Relaxed surfaces of NiSe6I2 (P-1)

Miller indices refer to the conventional cell with roughly a = 4.8 Å, b = 7.9 Å, c = 8.4 Å, alpha = 64.3°, beta = 86.1°, gamma = 80.5°. A slab's termination, or an adsorbate's site, needn't be the most stable one. Unless it was free, the lattice is the bulk crystal's, which may come from another functional.

A (111) slab with CO added as an adsorbate (1 C, 6 I, 3 Ni, 1 O and 18 Se atoms), relaxed in r2SCAN+rVV10 with the first 14 atoms held:
29
Lattice="8.2441 0 0 -3.4641 7.7677 0 0 0 24.7478" pbc="T T F"
Se 2.411 0.096 5.912
Se 2.458 3.601 6.6
Se 0.945 1.701 6.731
I 3.544 6.58 6.698
Ni 1.374 5.495 7.294
Se 5.268 1.529 7.669
I -0.851 4.404 7.668
Se 0.284 7.429 7.867
Se 3.845 3.146 8.55
Se -2.858 6.729 9.785
Se 0.701 2.455 10.511
I 1.839 5.473 10.638
Se 7.433 0.578 10.683
Ni -0.381 4.386 11.124
Se 3.515 0.414 11.575
I 5.642 3.294 11.583
Se -1.468 6.315 11.733
Se 2.099 2.034 12.466
Se 3.654 5.668 13.661
Se 7.196 1.39 14.431
I 0.099 4.374 14.458
Se 2.253 7.25 14.634
Ni 6.271 3.255 15.53
Se -1.643 7.027 15.49
I 3.924 2.228 15.59
Se 5.019 5.224 15.651
Se 0.414 0.931 16.284
C 6.697 3.237 17.334
O -1.41 3.332 18.458

A (111) slab with CO added as an adsorbate (1 C, 6 I, 3 Ni, 1 O and 18 Se atoms), relaxed in r2SCAN+rVV10 with the first 14 atoms held:
29
Lattice="8.2441 0 0 -3.4641 7.7677 0 0 0 24.7478" pbc="T T F"
Se 2.411 0.096 5.912
Se 2.458 3.601 6.6
Se 0.945 1.701 6.731
I 3.544 6.58 6.698
Ni 1.374 5.495 7.294
Se 5.268 1.529 7.669
I -0.851 4.404 7.668
Se 0.284 7.429 7.867
Se 3.845 3.146 8.55
Se -2.858 6.729 9.785
Se 0.701 2.455 10.511
I 1.839 5.473 10.638
Se 7.433 0.578 10.683
Ni -0.381 4.386 11.124
Se 3.507 0.418 11.574
I 5.643 3.294 11.599
Se -1.469 6.316 11.737
Se 2.094 2.04 12.467
Se 3.635 5.62 13.707
Se 7.203 1.341 14.38
I 0.07 4.379 14.502
Se 2.223 7.246 14.588
Ni 6.11 3.279 14.957
Se -1.715 7.067 15.519
I 3.956 2.185 15.58
Se 5.025 5.172 15.661
Se 0.298 0.918 16.34
C 1.09 4.322 18.029
O 1.978 5.012 17.954

A (111) slab (6 I, 3 Ni and 18 Se atoms), relaxed in r2SCAN+rVV10 with the first 14 atoms held:
27
Lattice="8.2441 0 0 -3.4641 7.7677 0 0 0 24.7478" pbc="T T F"
Se 2.411 0.096 5.912
Se 2.458 3.601 6.6
Se 0.945 1.701 6.731
I 3.544 6.58 6.698
Ni 1.374 5.495 7.294
Se 5.268 1.529 7.669
I -0.851 4.404 7.668
Se 0.284 7.429 7.867
Se 3.845 3.146 8.55
Se -2.858 6.729 9.785
Se 0.701 2.455 10.511
I 1.839 5.473 10.638
Se 7.433 0.578 10.683
Ni -0.381 4.386 11.124
Se 3.506 0.421 11.57
I 5.647 3.292 11.599
Se -1.465 6.317 11.739
Se 2.093 2.041 12.468
Se 3.624 5.601 13.679
Se 7.19 1.32 14.375
I 0.067 4.35 14.58
Se 2.206 7.225 14.556
Ni 6.091 3.252 14.952
I 3.927 2.153 15.533
Se -1.74 7.033 15.532
Se 4.994 5.142 15.645
Se 0.263 0.88 16.345

A (111) slab (6 I, 3 Ni and 18 Se atoms), relaxed in HSE06+D4 with the first 14 atoms held:
27
Lattice="8.2441 0 0 -3.4641 7.7677 0 0 0 24.7478" pbc="T T F"
Se 2.411 0.096 5.912
Se 2.458 3.601 6.6
Se 0.945 1.701 6.731
I 3.544 6.58 6.698
Ni 1.374 5.495 7.294
Se 5.268 1.529 7.669
I -0.851 4.404 7.668
Se 0.284 7.429 7.867
Se 3.845 3.146 8.55
Se -2.858 6.729 9.785
Se 0.701 2.455 10.511
I 1.839 5.473 10.638
Se 7.433 0.578 10.683
Ni -0.381 4.386 11.124
Se 3.467 0.413 11.522
I 5.641 3.291 11.533
Se -1.495 6.344 11.707
Se 2.079 2.046 12.426
Se 3.647 5.565 13.542
Se 7.233 1.266 14.241
Se 2.25 7.211 14.416
I 0.074 4.327 14.451
Ni 6.106 3.22 14.803
I 3.952 2.115 15.377
Se -1.75 6.986 15.381
Se 4.982 5.134 15.482
Se 0.273 0.848 16.191

A (111) slab with CO added as an adsorbate (1 C, 6 I, 3 Ni, 1 O and 18 Se atoms), relaxed in HSE06+D4 with the first 14 atoms held:
29
Lattice="8.2441 0 0 -3.4641 7.7677 0 0 0 24.7478" pbc="T T F"
Se 2.411 0.096 5.912
Se 2.458 3.601 6.6
Se 0.945 1.701 6.731
I 3.544 6.58 6.698
Ni 1.374 5.495 7.294
Se 5.268 1.529 7.669
I -0.851 4.404 7.668
Se 0.284 7.429 7.867
Se 3.845 3.146 8.55
Se -2.858 6.729 9.785
Se 0.701 2.455 10.511
I 1.839 5.473 10.638
Se 7.433 0.578 10.683
Ni -0.381 4.386 11.124
Se 3.469 0.409 11.526
I 5.64 3.292 11.533
Se -1.497 6.344 11.707
Se 2.082 2.045 12.424
Se 3.644 5.597 13.568
Se 7.232 1.297 14.252
I 0.073 4.359 14.424
Se 2.249 7.244 14.441
Ni 6.111 3.255 14.819
I 3.961 2.154 15.419
Se -1.743 7.027 15.377
Se 4.994 5.173 15.5
Se 0.286 0.889 16.196
C 1.353 4.265 17.925
O 2.131 5.071 17.853

A (111) slab with CO added as an adsorbate (1 C, 6 I, 3 Ni, 1 O and 18 Se atoms), relaxed in HSE06+D4 with the first 14 atoms held:
29
Lattice="8.2441 0 0 -3.4641 7.7677 0 0 0 24.7478" pbc="T T F"
Se 2.411 0.096 5.912
Se 2.458 3.601 6.6
Se 0.945 1.701 6.731
I 3.544 6.58 6.698
Ni 1.374 5.495 7.294
Se 5.268 1.529 7.669
I -0.851 4.404 7.668
Se 0.284 7.429 7.867
Se 3.845 3.146 8.55
Se -2.858 6.729 9.785
Se 0.701 2.455 10.511
I 1.839 5.473 10.638
Se 7.433 0.578 10.683
Ni -0.381 4.386 11.124
Se 3.475 0.403 11.524
I 5.643 3.29 11.521
Se -1.497 6.342 11.704
Se 2.087 2.043 12.416
Se 3.677 5.602 13.553
Se 7.237 1.322 14.282
I 0.093 4.357 14.399
Se 2.289 7.23 14.471
Ni 6.229 3.216 15.267
I 3.943 2.157 15.414
Se -1.689 6.977 15.383
Se 4.984 5.192 15.521
Se 0.372 0.887 16.159
C 6.639 3.144 17.223
O 6.579 3.354 18.328
